Relaxed structures from a DFT study of Tc on Ga's site in InGaZnO4 (P2/m)

They can include metastable forms and reference structures, such as a clean host or a free molecule. Learned potentials proposed many of the starting structures, and made any amorphous part.

A periodic cell (Ga23In24O96TcZn24, net moment 4 μB), relaxed in HSE06:
168
Lattice="-6.6269 -7.6318 8.5523 -6.6422 7.5823 -8.6074 -3.3892 -9.5682 -8.6349" pbc="T T T"
O -9.903 -2.164 -14.974
O -13.356 -5.811 -12.808
O -6.693 -5.785 -12.785
O -8.341 -2.938 -12.775
O -9.998 -5.772 -12.687
O -11.649 -2.927 -12.684
O -8.323 2.808 -12.667
In -11.679 -4.846 -11.691
In -8.353 -4.836 -11.667
In -10.014 -1.996 -11.651
In -6.69 -1.96 -11.666
In -8.341 0.897 -11.67
O -11.699 -6.755 -10.696
O -6.716 -3.875 -10.669
O -8.378 -1.016 -10.681
O -8.36 -6.732 -10.559
O -10.012 -3.888 -10.552
Zn -11.677 -6.749 -8.707
Zn -5.086 -6.66 -8.683
Zn -6.702 -3.832 -8.686
Zn -8.349 -0.993 -8.691
Ga -6.715 -9.59 -8.618
Ga -14.986 -6.749 -8.592
Ga -8.376 -6.734 -8.616
Ga -10.024 -3.884 -8.608
Ga -5.035 -0.988 -8.605
Ga -6.68 1.855 -8.598
O -13.376 -7.766 -8.486
O -6.767 -7.71 -8.418
O -8.407 -4.85 -8.415
O -10.058 -1.997 -8.422
O -6.711 3.734 -8.39
O -9.969 -7.665 -8.325
O -11.626 -4.808 -8.318
O -4.986 -4.725 -8.334
O -6.639 -1.893 -8.307
O -8.282 0.94 -8.3
O -14.917 -6.706 -6.577
O -13.36 -9.643 -6.487
O -6.732 -9.601 -6.456
O -8.409 -6.738 -6.464
O -10.046 -3.89 -6.467
O -11.687 -1.03 -6.462
O -9.944 -9.554 -6.36
O -11.597 -6.702 -6.37
O -5.121 -6.513 -6.363
O -13.247 -3.829 -6.362
O -3.408 -3.839 -6.43
O -5.054 -1 -6.434
O -6.699 1.838 -6.434
O -8.356 4.662 -6.426
O -6.643 -3.763 -6.343
O -8.276 -0.946 -6.335
O -9.919 1.887 -6.335
O -4.89 4.715 -6.304
Ga -14.904 -10.627 -6.159
Ga -8.333 -10.527 -6.16
Ga -9.995 -7.673 -6.166
Tc -3.524 -7.746 -6.186
Ga -11.647 -4.82 -6.17
Zn -11.652 -10.553 -6.1
Zn -5.046 -10.56 -6.059
Zn -13.313 -7.699 -6.102
Zn -6.716 -7.658 -6.063
Zn -8.335 -4.802 -6.074
Ga -5.03 -4.688 -6.107
Zn -9.984 -1.954 -6.073
Ga -6.662 -1.895 -6.132
Ga -8.303 0.931 -6.126
Zn -3.343 -1.908 -6.039
Zn -4.991 0.931 -6.036
Zn -6.635 3.772 -6.039
O -8.342 -10.534 -4.22
O -10.001 -7.674 -4.224
O -3.421 -7.683 -4.187
O -11.65 -4.827 -4.228
O -5.016 -4.767 -4.169
O -13.291 -1.962 -4.214
O -6.656 -1.925 -4.189
O -8.307 0.925 -4.188
O -9.987 -13.387 -4.096
O -11.645 -10.529 -4.115
O -13.305 -7.676 -4.115
O -6.658 -7.647 -4.08
O -8.299 -4.792 -4.089
O -9.951 -1.944 -4.091
O -3.316 -1.907 -4.051
O -11.599 0.916 -4.067
O -4.96 0.946 -4.051
In -11.665 -12.442 -3.107
In -8.353 -12.437 -3.074
In -9.999 -9.575 -3.119
In -6.685 -9.569 -3.091
In -11.654 -6.725 -3.111
In -8.336 -6.711 -3.094
In -13.298 -3.874 -3.114
In -9.978 -3.862 -3.1
In -6.666 -3.833 -3.064
In -3.346 -3.827 -3.055
In -11.621 -1.01 -3.082
In -8.305 -0.988 -3.086
In -4.988 -0.972 -3.056
In -6.639 1.877 -3.058
In -5.037 -6.692 -3.047
In -1.671 -0.967 -3.041
In -9.961 1.861 -3.043
In -3.316 1.886 -3.036
O -11.69 -14.362 -2.104
O -6.704 -11.484 -2.09
O -8.359 -8.628 -2.1
O -10.008 -5.778 -2.103
O -3.374 -5.761 -2.075
O -11.652 -2.938 -2.105
O -5.019 -2.886 -2.058
O -6.664 -0.04 -2.065
O -10.002 -11.463 -2.003
O -11.653 -8.624 -1.995
O -5.024 -8.608 -1.952
O -13.302 -5.776 -1.991
O -6.676 -5.744 -1.954
O -8.313 -2.895 -1.964
O -9.944 -0.056 -1.975
O -8.372 -14.349 -1.941
O -1.674 -2.878 -1.933
O -3.319 -0.016 -1.925
Ga -10.014 -11.459 -0.061
Zn -6.687 -11.462 -0.102
Zn -8.327 -8.609 -0.116
Zn -9.969 -5.77 -0.118
Zn -3.348 -5.737 -0.082
Zn -11.605 -2.936 -0.119
Zn -4.987 -2.88 -0.073
Zn -13.248 -0.125 -0.104
Zn -6.629 -0.031 -0.082
Ga -5.029 -8.607 -0.01
Ga -6.672 -5.754 -0.008
Ga -8.311 -2.91 -0.021
Ga -1.688 -2.89 0.011
Ga -9.947 -0.066 -0.032
O -8.415 -12.427 0.123
O -10.049 -9.582 0.155
O -11.693 -6.741 0.154
O -5.062 -6.725 0.177
O -6.701 -3.875 0.185
O -11.522 -1.008 0.241
O -8.337 -1.033 0.189
O -1.726 -1.012 0.215
O -10.005 -15.295 0.304
O -6.627 -9.526 0.288
O -8.266 -6.679 0.287
O -9.898 -3.842 0.279
O -3.287 -3.807 0.302
O -4.924 -0.944 0.321
O -6.686 -5.767 2.15
O -8.327 -2.924 2.153
O -8.249 -8.567 2.253
O -9.891 -5.734 2.253
O -4.912 -2.842 2.271
Ga -6.641 -9.538 2.449
Zn -8.327 -12.402 2.505
Ga -8.28 -6.693 2.458
Ga -9.909 -3.865 2.458
Ga -3.313 -3.822 2.491
Zn -4.985 -6.684 2.557
Zn -6.623 -3.833 2.554
O -8.288 -6.693 4.402
In -6.629 -5.734 5.54
O -6.653 -7.657 6.528

A periodic cell (Ga23In24O96TcZn24, charge +1, net moment 3 μB), relaxed in HSE06:
168
Lattice="-6.6269 -7.6318 8.5523 -6.6422 7.5823 -8.6074 -3.3892 -9.5682 -8.6349" pbc="T T T"
O -9.877 -2.057 -14.907
O -13.343 -5.806 -12.83
O -6.697 -5.785 -12.791
O -8.342 -2.944 -12.768
O -10.001 -5.781 -12.674
O -11.644 -2.929 -12.683
O -8.325 2.805 -12.662
In -11.681 -4.853 -11.68
In -8.351 -4.844 -11.66
In -6.687 -1.964 -11.656
In -10.013 -2.009 -11.629
In -8.331 0.901 -11.649
O -11.722 -6.771 -10.687
O -6.707 -3.885 -10.666
O -8.38 -1.017 -10.682
O -8.35 -6.742 -10.55
O -10.016 -3.901 -10.548
Zn -11.692 -6.747 -8.704
Zn -5.077 -6.67 -8.735
Zn -6.699 -3.842 -8.683
Zn -8.346 -1.001 -8.684
Ga -6.699 -9.58 -8.621
Ga -8.375 -6.73 -8.611
Ga -10.027 -3.887 -8.602
Ga -5.035 -0.997 -8.602
Ga -6.676 1.851 -8.595
Ga -8.317 4.697 -8.595
O -13.443 -7.73 -8.4
O -6.745 -7.693 -8.385
O -8.407 -4.849 -8.41
O -10.059 -2.002 -8.434
O -6.707 3.732 -8.395
O -9.976 -7.654 -8.316
O -11.631 -4.811 -8.315
O -4.987 -4.762 -8.305
O -6.637 -1.907 -8.308
O -8.279 0.935 -8.305
O -13.359 -9.648 -6.482
O -8.409 -6.734 -6.459
O -10.055 -3.89 -6.466
O -11.692 -1.048 -6.474
O -6.709 -9.587 -6.447
O -9.941 -9.55 -6.369
O -15.091 -6.8 -6.393
O -11.623 -6.706 -6.369
O -13.269 -3.854 -6.368
O -3.413 -3.837 -6.432
O -5.056 -1.006 -6.438
O -6.698 1.834 -6.438
O -8.338 4.671 -6.432
O -5.012 -6.544 -6.302
O -6.641 -3.774 -6.338
O -8.276 -0.954 -6.343
O -9.912 1.886 -6.34
O -4.902 4.72 -6.301
Ga -8.323 -10.514 -6.171
Ga -10.003 -7.669 -6.164
Tc -3.442 -7.701 -6.156
Ga -11.651 -4.82 -6.164
Ga -14.899 -10.63 -6.147
Zn -11.643 -10.553 -6.094
Zn -5.044 -10.571 -6.053
Zn -13.313 -7.721 -6.093
Zn -6.728 -7.649 -6.062
Zn -8.344 -4.795 -6.067
Ga -5.03 -4.684 -6.095
Zn -9.984 -1.954 -6.067
Ga -6.664 -1.901 -6.125
Ga -8.299 0.922 -6.135
Zn -3.347 -1.903 -6.036
Zn -4.993 0.925 -6.037
Zn -6.632 3.759 -6.026
O -8.34 -10.519 -4.229
O -10.005 -7.673 -4.225
O -3.433 -7.693 -4.195
O -11.652 -4.823 -4.226
O -5.018 -4.767 -4.164
O -13.294 -1.97 -4.225
O -6.659 -1.925 -4.184
O -8.299 0.914 -4.192
O -9.993 -13.377 -4.131
O -11.637 -10.527 -4.109
O -13.31 -7.676 -4.115
O -6.652 -7.639 -4.086
O -8.301 -4.787 -4.085
O -9.946 -1.937 -4.084
O -11.594 0.904 -4.103
O -3.321 -1.911 -4.05
O -4.965 0.94 -4.049
In -11.663 -12.444 -3.122
In -8.352 -12.427 -3.137
In -9.998 -9.576 -3.103
In -6.684 -9.568 -3.088
In -11.652 -6.725 -3.108
In -8.34 -6.707 -3.095
In -13.296 -3.871 -3.107
In -9.98 -3.858 -3.092
In -6.67 -3.827 -3.058
In -11.622 -1.009 -3.099
In -8.308 -0.986 -3.065
In -4.99 -0.973 -3.051
In -1.673 -0.969 -3.059
In -9.953 1.854 -3.104
In -3.318 1.882 -3.055
In -5.046 -6.686 -3.029
In -3.347 -3.825 -3.044
In -6.639 1.872 -3.045
O -11.675 -14.374 -2.134
O -6.722 -11.496 -2.091
O -8.355 -8.626 -2.102
O -10.01 -5.775 -2.102
O -3.374 -5.765 -2.073
O -11.654 -2.922 -2.101
O -5.019 -2.884 -2.05
O -6.663 -0.041 -2.052
O -8.377 -14.353 -2.014
O -9.984 -11.491 -1.991
O -11.653 -8.626 -1.995
O -5.026 -8.609 -1.954
O -13.299 -5.774 -1.99
O -8.316 -2.889 -1.955
O -9.962 -0.027 -1.956
O -6.682 -5.74 -1.949
O -1.673 -2.867 -1.929
O -3.306 -0.009 -1.92
Zn -13.249 -0.112 -0.158
Ga -8.377 -14.35 -0.131
Ga -10.017 -11.482 -0.053
Zn -6.695 -11.481 -0.106
Zn -8.332 -8.616 -0.116
Zn -9.976 -5.766 -0.117
Zn -3.344 -5.738 -0.078
Zn -11.612 -2.928 -0.116
Zn -4.983 -2.871 -0.069
Zn -6.629 -0.026 -0.069
Ga -5.033 -8.617 -0.007
Ga -6.675 -5.751 -0.006
Ga -8.318 -2.899 -0.013
Ga -9.967 -0.055 -0.019
O -10.05 -9.604 0.146
O -8.42 -12.503 0.2
O -11.693 -6.75 0.152
O -5.064 -6.73 0.179
O -6.702 -3.867 0.194
O -8.352 -1.015 0.187
O -1.7 -0.995 0.241
O -9.984 -15.284 0.312
O -6.633 -9.545 0.282
O -8.271 -6.682 0.287
O -9.907 -3.835 0.282
O -3.278 -3.8 0.308
O -11.552 -0.989 0.277
O -4.908 -0.929 0.33
O -6.689 -5.768 2.144
O -8.336 -2.914 2.144
O -8.254 -8.576 2.24
O -9.899 -5.733 2.246
O -4.902 -2.831 2.268
Ga -6.649 -9.551 2.439
Ga -8.288 -6.698 2.429
Zn -8.35 -12.387 2.518
Zn -4.984 -6.692 2.518
Ga -9.915 -3.863 2.45
Zn -6.624 -3.825 2.516
Ga -3.303 -3.819 2.466
O -8.3 -6.702 4.376
In -6.638 -5.739 5.456
O -6.653 -7.64 6.497

A periodic cell (Ga23In24O96TcZn24, charge +2, net moment 2 μB), relaxed in HSE06:
168
Lattice="-6.6269 -7.6318 8.5523 -6.6422 7.5823 -8.6074 -3.3892 -9.5682 -8.6349" pbc="T T T"
O -9.961 -1.895 -14.864
O -13.335 -5.8 -12.843
O -6.708 -5.782 -12.8
O -8.368 -2.924 -12.797
O -10.033 -0.086 -12.786
O -10.004 -5.787 -12.672
O -11.641 -2.924 -12.68
O -8.31 2.812 -12.652
In -11.682 -4.857 -11.678
In -8.355 -4.845 -11.668
In -10.013 -2.01 -11.606
In -6.685 -1.963 -11.649
In -8.31 0.911 -11.614
O -11.729 -6.779 -10.688
O -6.708 -3.891 -10.668
O -8.37 -1.022 -10.677
O -8.343 -6.748 -10.551
O -10.01 -3.906 -10.552
Zn -5.057 -6.712 -8.775
Zn -11.677 -6.74 -8.709
Zn -6.69 -3.866 -8.682
Zn -8.335 -1.011 -8.673
Ga -13.374 -9.605 -8.644
Ga -6.711 -9.587 -8.627
Ga -8.366 -6.734 -8.616
Ga -10.017 -3.888 -8.601
Ga -11.668 -1.035 -8.609
Ga -5.033 -1.006 -8.593
Ga -6.672 1.853 -8.582
Ga -8.316 4.708 -8.592
O -13.452 -7.705 -8.363
O -6.728 -7.698 -8.366
O -8.401 -4.857 -8.409
O -10.054 -2.005 -8.446
O -6.71 3.737 -8.391
O -9.968 -7.654 -8.314
O -11.622 -4.809 -8.315
O -6.628 -1.934 -8.303
O -8.275 0.93 -8.311
O -4.979 -4.825 -8.226
O -13.361 -9.628 -6.47
O -8.397 -6.737 -6.456
O -10.04 -3.883 -6.466
O -11.679 -1.046 -6.481
O -9.954 -9.55 -6.374
O -6.747 -9.609 -6.447
O -11.595 -6.69 -6.364
O -3.396 -3.851 -6.426
O -13.243 -3.838 -6.369
O -8.268 -0.962 -6.352
O -5.055 -1.015 -6.44
O -6.699 1.835 -6.44
O -8.337 4.679 -6.435
O -15.09 -6.805 -6.259
O -4.919 -6.7 -6.265
O -6.628 -3.801 -6.333
O -9.904 1.885 -6.346
O -4.923 4.746 -6.299
Ga -14.906 -10.605 -6.161
Ga -8.354 -10.532 -6.173
Ga -9.988 -7.671 -6.157
Ga -11.631 -4.806 -6.151
Zn -11.647 -10.556 -6.09
Zn -13.227 -7.728 -6.066
Tc -3.358 -7.649 -6.119
Zn -8.342 -4.799 -6.06
Ga -5.013 -4.702 -6.113
Zn -9.975 -1.951 -6.06
Ga -6.659 -1.917 -6.126
Ga -8.295 0.914 -6.141
Zn -5.111 -10.581 -6.035
Zn -6.767 -7.704 -6.041
Zn -3.347 -1.901 -6.04
Zn -4.995 0.92 -6.04
Zn -6.64 3.756 -6.022
O -10.001 -13.369 -4.151
O -8.354 -10.516 -4.225
O -10 -7.676 -4.219
O -11.647 -4.811 -4.214
O -5.012 -4.81 -4.201
O -13.292 -1.965 -4.226
O -6.662 -1.936 -4.188
O -8.297 0.902 -4.195
O -11.64 -10.523 -4.105
O -13.297 -7.669 -4.103
O -6.644 -7.641 -4.083
O -8.306 -4.79 -4.081
O -9.945 -1.933 -4.078
O -3.324 -1.92 -4.055
O -11.591 0.902 -4.123
O -4.971 0.931 -4.053
In -8.354 -12.421 -3.169
In -11.669 -12.447 -3.142
In -10.002 -9.579 -3.085
In -6.687 -9.57 -3.077
In -11.64 -6.72 -3.093
In -8.34 -6.708 -3.087
In -13.287 -3.858 -3.086
In -9.979 -3.851 -3.077
In -6.672 -3.835 -3.074
In -11.623 -1.001 -3.113
In -8.311 -0.989 -3.055
In -4.995 -0.981 -3.055
In -1.678 -0.968 -3.07
In -9.945 1.851 -3.138
In -3.325 1.878 -3.07
In -5.045 -6.688 -3.007
In -3.343 -3.828 -3.048
In -6.639 1.866 -3.042
O -11.67 -14.38 -2.154
O -8.371 -14.349 -2.066
O -6.729 -11.503 -2.092
O -8.355 -8.628 -2.095
O -10.005 -5.769 -2.091
O -3.371 -5.757 -2.07
O -11.652 -2.895 -2.082
O -5.021 -2.905 -2.068
O -6.667 -0.047 -2.053
O -9.996 -11.519 -1.971
O -11.65 -8.629 -1.986
O -5.021 -8.608 -1.955
O -13.287 -5.763 -1.979
O -6.68 -5.737 -1.95
O -8.315 -2.888 -1.951
O -1.673 -2.853 -1.924
O -9.988 -0.017 -1.938
O -3.307 -0.012 -1.922
Ga -8.348 -14.335 -0.219
Zn -6.68 -11.477 -0.108
Zn -8.334 -8.621 -0.108
Zn -9.984 -5.759 -0.107
Zn -3.339 -5.735 -0.071
Zn -11.629 -2.904 -0.099
Zn -4.99 -2.878 -0.084
Zn -6.641 -0.026 -0.07
Ga -10.012 -11.506 -0.041
Ga -6.679 -5.75 -0.007
Ga -8.329 -2.893 -0.013
O -8.405 -12.525 0.236
O -10.051 -9.628 0.153
O -11.693 -6.758 0.157
O -5.063 -6.727 0.173
O -6.712 -3.865 0.198
O -8.376 -1.005 0.19
O -9.921 -15.245 0.333
O -6.628 -9.543 0.279
O -8.276 -6.681 0.287
O -9.926 -3.819 0.288
O -3.278 -3.791 0.311
O -1.693 -0.975 0.264
O -4.92 -0.937 0.315
O -11.602 -0.943 0.361
O -6.692 -5.771 2.141
O -8.348 -2.908 2.142
O -8.254 -8.579 2.232
O -9.909 -5.725 2.238
O -4.91 -2.838 2.27
Ga -6.639 -9.535 2.437
Ga -8.297 -6.696 2.411
Ga -9.931 -3.854 2.44
Zn -8.312 -12.312 2.543
Zn -4.98 -6.688 2.497
Zn -6.634 -3.827 2.493
Ga -3.304 -3.82 2.453
O -8.312 -6.705 4.36
In -6.643 -5.739 5.402
O -6.657 -7.621 6.48
Zn -6.632 -7.653 8.412

A periodic cell (Ga23In24O96TcZn24, charge +3, net moment 1 μB), relaxed in HSE06:
168
Lattice="-6.6269 -7.6318 8.5523 -6.6422 7.5823 -8.6074 -3.3892 -9.5682 -8.6349" pbc="T T T"
O -9.966 -1.836 -14.825
O -13.337 -5.807 -12.845
O -6.705 -5.786 -12.8
O -8.395 -2.915 -12.814
O -10.004 -5.796 -12.671
O -11.615 -2.912 -12.69
O -8.306 2.811 -12.651
In -11.685 -4.872 -11.684
In -8.351 -4.863 -11.67
In -6.684 -1.958 -11.66
In -8.275 0.937 -11.571
In -10.017 -2.049 -11.535
O -11.734 -6.788 -10.683
O -6.716 -3.885 -10.679
O -8.383 -1.014 -10.699
O -8.335 -6.757 -10.546
O -10.01 -3.939 -10.547
Zn -5.056 -6.714 -8.79
Zn -11.678 -6.74 -8.707
Zn -6.691 -3.864 -8.689
Zn -8.334 -1.01 -8.671
Ga -13.378 -9.603 -8.635
Ga -6.707 -9.589 -8.629
Ga -8.364 -6.734 -8.614
Ga -10.017 -3.896 -8.589
Ga -5.034 -1.003 -8.603
Ga -6.665 1.853 -8.574
Ga -8.313 4.702 -8.596
O -10.054 -2.008 -8.494
O -8.395 -4.858 -8.408
O -6.707 3.738 -8.384
O -13.467 -7.702 -8.333
O -9.968 -7.653 -8.311
O -6.717 -7.698 -8.34
O -11.626 -4.811 -8.314
O -6.629 -1.933 -8.32
O -8.272 0.931 -8.343
O -4.978 -4.836 -8.206
O -13.341 -9.629 -6.458
O -8.403 -6.728 -6.457
O -10.041 -3.871 -6.48
O -11.671 -1.047 -6.499
O -9.952 -9.55 -6.383
O -6.758 -9.613 -6.438
O -11.594 -6.684 -6.363
O -13.241 -3.832 -6.375
O -3.391 -3.83 -6.429
O -8.274 -0.96 -6.369
O -5.058 -1.015 -6.449
O -6.704 1.822 -6.445
O -9.905 1.873 -6.361
O -8.34 4.653 -6.431
O -15.145 -6.798 -6.253
O -4.856 -6.705 -6.269
O -6.632 -3.786 -6.335
O -4.912 4.716 -6.294
Ga -14.838 -10.654 -6.154
Ga -8.364 -10.541 -6.178
Ga -9.991 -7.67 -6.165
Ga -11.631 -4.8 -6.156
Zn -11.626 -10.565 -6.09
Zn -13.215 -7.724 -6.073
Zn -6.794 -7.712 -6.051
Tc -3.366 -7.683 -6.076
Zn -8.343 -4.79 -6.065
Ga -5.01 -4.659 -6.113
Ga -6.663 -1.906 -6.126
Ga -8.298 0.91 -6.132
Zn -5.175 -10.632 -6.025
Zn -9.973 -1.948 -6.05
Zn -3.347 -1.881 -6.044
Zn -4.995 0.915 -6.04
Zn -6.639 3.739 -6.019
O -10.001 -13.367 -4.157
O -8.355 -10.519 -4.229
O -10 -7.679 -4.228
O -3.395 -7.638 -4.239
O -11.643 -4.801 -4.219
O -5.012 -4.821 -4.212
O -13.286 -1.961 -4.235
O -6.665 -1.927 -4.189
O -8.302 0.898 -4.19
O -11.64 -10.522 -4.106
O -13.314 -7.656 -4.115
O -6.624 -7.631 -4.101
O -8.308 -4.784 -4.089
O -9.942 -1.928 -4.075
O -3.326 -1.919 -4.059
O -11.588 0.903 -4.128
O -4.971 0.928 -4.051
In -8.355 -12.423 -3.172
In -11.669 -12.447 -3.147
In -10.002 -9.579 -3.083
In -6.689 -9.57 -3.094
In -11.633 -6.714 -3.108
In -8.346 -6.703 -3.104
In -13.278 -3.845 -3.09
In -9.978 -3.846 -3.073
In -6.68 -3.825 -3.084
In -3.341 -3.825 -3.053
In -11.622 -0.998 -3.122
In -4.995 -0.982 -3.052
In -9.948 1.848 -3.133
In -3.322 1.872 -3.075
In -5.076 -6.669 -2.968
In -8.313 -0.986 -3.043
In -6.638 1.859 -3.035
O -11.667 -14.381 -2.158
O -8.378 -14.353 -2.064
O -6.721 -11.5 -2.105
O -8.347 -8.621 -2.112
O -10.004 -5.767 -2.099
O -3.372 -5.77 -2.088
O -11.65 -2.881 -2.074
O -5.02 -2.913 -2.077
O -9.998 -11.524 -1.97
O -11.657 -8.621 -2
O -5.018 -8.602 -1.975
O -13.265 -5.747 -1.978
O -6.701 -5.725 -1.952
O -8.316 -2.886 -1.952
O -6.666 -0.051 -2.047
O -1.669 -2.848 -1.926
O -10.004 -0.016 -1.922
O -3.296 -0.014 -1.917
Ga -8.358 -14.338 -0.224
Zn -6.68 -11.479 -0.117
Zn -8.334 -8.62 -0.122
Zn -9.984 -5.762 -0.116
Zn -3.339 -5.737 -0.072
Zn -11.628 -2.909 -0.096
Zn -4.99 -2.88 -0.092
Zn -6.641 -0.028 -0.066
Ga -10.011 -11.504 -0.042
Ga -5.026 -8.617 -0.002
Ga -6.685 -5.747 -0.004
Ga -8.329 -2.894 -0.015
O -10.052 -9.626 0.135
O -5.067 -6.727 0.143
O -8.408 -12.533 0.245
O -11.689 -6.758 0.155
O -6.711 -3.862 0.197
O -8.383 -1.006 0.191
O -6.628 -9.543 0.265
O -8.278 -6.684 0.284
O -9.924 -3.821 0.286
O -3.277 -3.794 0.3
O -1.68 -0.974 0.299
O -4.915 -0.94 0.314
O -9.924 -15.26 0.365
O -11.626 -0.931 0.416
O -6.687 -5.777 2.133
O -8.346 -2.913 2.142
O -8.249 -8.581 2.227
O -9.907 -5.738 2.238
O -4.908 -2.845 2.266
Ga -6.635 -9.532 2.427
Ga -8.293 -6.701 2.402
Ga -9.916 -3.876 2.439
Ga -3.312 -3.837 2.449
Zn -8.311 -12.278 2.549
Zn -4.979 -6.693 2.496
Zn -6.632 -3.832 2.487
O -8.31 -6.706 4.353
In -6.644 -5.736 5.386
In -8.305 -8.6 5.465
O -6.658 -7.619 6.466
Zn -6.637 -7.663 8.374

A periodic cell (Ga23In24O96TcZn24, charge +2, net moment 2 μB), relaxed in HSE06:
168
Lattice="-6.6269 -7.6318 8.5523 -6.6422 7.5823 -8.6074 -3.3892 -9.5682 -8.6349" pbc="T T T"
O -9.961 -1.895 -14.866
O -13.335 -5.8 -12.846
O -6.709 -5.781 -12.803
O -8.368 -2.924 -12.8
O -10.033 -0.086 -12.789
O -10.004 -5.787 -12.675
O -11.641 -2.923 -12.683
O -8.31 2.813 -12.655
In -11.682 -4.856 -11.681
In -8.355 -4.845 -11.671
In -6.685 -1.962 -11.652
In -10.013 -2.01 -11.609
In -8.31 0.911 -11.617
O -11.73 -6.779 -10.691
O -6.708 -3.891 -10.67
O -8.37 -1.022 -10.679
O -8.343 -6.747 -10.554
O -10.01 -3.906 -10.554
Zn -5.057 -6.712 -8.778
Zn -11.677 -6.739 -8.711
Zn -6.691 -3.866 -8.684
Zn -8.335 -1.011 -8.676
Ga -13.374 -9.605 -8.647
Ga -6.711 -9.587 -8.63
Ga -8.366 -6.734 -8.618
Ga -10.018 -3.888 -8.604
Ga -5.033 -1.006 -8.596
Ga -6.672 1.853 -8.584
Ga -8.316 4.708 -8.595
O -13.453 -7.705 -8.365
O -6.728 -7.697 -8.368
O -8.401 -4.857 -8.412
O -10.054 -2.005 -8.449
O -6.71 3.737 -8.394
O -9.968 -7.654 -8.317
O -11.622 -4.809 -8.318
O -6.629 -1.934 -8.305
O -8.275 0.93 -8.314
O -4.979 -4.825 -8.228
O -13.362 -9.628 -6.473
O -8.397 -6.736 -6.459
O -10.04 -3.883 -6.469
O -11.68 -1.045 -6.483
O -6.747 -9.609 -6.45
O -9.954 -9.55 -6.377
O -11.596 -6.69 -6.367
O -3.396 -3.851 -6.428
O -13.243 -3.838 -6.372
O -8.268 -0.962 -6.355
O -5.055 -1.014 -6.443
O -6.699 1.835 -6.443
O -8.337 4.679 -6.438
O -15.09 -6.804 -6.26
O -4.919 -6.7 -6.267
O -6.628 -3.8 -6.336
O -9.904 1.886 -6.349
O -4.923 4.746 -6.302
Ga -14.906 -10.605 -6.164
Ga -8.354 -10.532 -6.175
Ga -9.989 -7.67 -6.16
Ga -11.631 -4.806 -6.154
Zn -11.647 -10.556 -6.092
Zn -13.227 -7.728 -6.068
Tc -3.358 -7.649 -6.121
Zn -8.342 -4.799 -6.063
Ga -5.013 -4.702 -6.116
Zn -9.975 -1.951 -6.063
Ga -6.659 -1.917 -6.129
Ga -8.295 0.915 -6.143
Zn -5.111 -10.581 -6.037
Zn -6.768 -7.704 -6.044
Zn -3.348 -1.9 -6.043
Zn -4.995 0.92 -6.043
Zn -6.64 3.756 -6.024
O -10.002 -13.369 -4.154
O -8.354 -10.516 -4.227
O -10 -7.676 -4.222
O -11.647 -4.811 -4.217
O -5.012 -4.81 -4.203
O -13.293 -1.965 -4.229
O -6.662 -1.935 -4.19
O -8.298 0.902 -4.198
O -11.64 -10.522 -4.107
O -13.297 -7.669 -4.105
O -6.644 -7.641 -4.085
O -8.306 -4.79 -4.084
O -9.945 -1.932 -4.081
O -3.324 -1.919 -4.058
O -11.591 0.903 -4.126
O -4.971 0.931 -4.055
In -8.354 -12.421 -3.172
In -11.669 -12.447 -3.144
In -10.002 -9.579 -3.087
In -6.687 -9.57 -3.079
In -11.641 -6.719 -3.095
In -8.341 -6.707 -3.09
In -13.287 -3.858 -3.088
In -9.979 -3.85 -3.08
In -6.672 -3.835 -3.077
In -3.343 -3.828 -3.05
In -11.624 -1.001 -3.115
In -8.312 -0.989 -3.057
In -4.995 -0.981 -3.057
In -1.678 -0.968 -3.073
In -9.945 1.852 -3.141
In -3.325 1.878 -3.073
In -5.045 -6.688 -3.01
In -6.639 1.866 -3.045
O -11.67 -14.38 -2.157
O -8.371 -14.348 -2.069
O -6.729 -11.503 -2.095
O -8.356 -8.628 -2.098
O -10.006 -5.769 -2.094
O -3.371 -5.757 -2.072
O -11.652 -2.894 -2.084
O -5.021 -2.905 -2.07
O -6.667 -0.047 -2.055
O -9.996 -11.519 -1.974
O -11.651 -8.629 -1.988
O -5.022 -8.608 -1.958
O -13.287 -5.763 -1.982
O -6.68 -5.737 -1.953
O -8.315 -2.888 -1.954
O -1.673 -2.853 -1.927
O -9.988 -0.016 -1.941
O -3.307 -0.011 -1.925
Ga -8.349 -14.335 -0.223
Zn -6.68 -11.477 -0.111
Zn -8.335 -8.621 -0.111
Zn -9.985 -5.759 -0.11
Zn -3.339 -5.734 -0.074
Zn -11.629 -2.904 -0.102
Zn -4.99 -2.877 -0.087
Zn -6.641 -0.025 -0.073
Ga -10.012 -11.506 -0.043
Ga -5.026 -8.617 -0.004
Ga -6.679 -5.75 -0.01
Ga -8.329 -2.893 -0.016
O -10.051 -9.628 0.15
O -8.405 -12.525 0.233
O -11.693 -6.758 0.155
O -5.064 -6.727 0.17
O -6.712 -3.864 0.195
O -8.376 -1.005 0.187
O -9.921 -15.245 0.331
O -6.629 -9.543 0.277
O -8.276 -6.681 0.284
O -9.926 -3.818 0.286
O -3.279 -3.791 0.308
O -1.693 -0.975 0.261
O -4.92 -0.937 0.313
O -11.603 -0.943 0.358
O -6.693 -5.771 2.139
O -8.348 -2.908 2.139
O -8.255 -8.578 2.23
O -9.909 -5.725 2.236
O -4.91 -2.837 2.267
Ga -6.639 -9.535 2.435
Ga -8.297 -6.695 2.408
Ga -9.931 -3.854 2.438
Ga -3.304 -3.819 2.45
Zn -8.312 -12.312 2.541
Zn -4.98 -6.688 2.494
Zn -6.635 -3.827 2.49
O -8.312 -6.705 4.357
In -6.643 -5.738 5.399
O -6.658 -7.62 6.477
Zn -6.632 -7.653 8.409
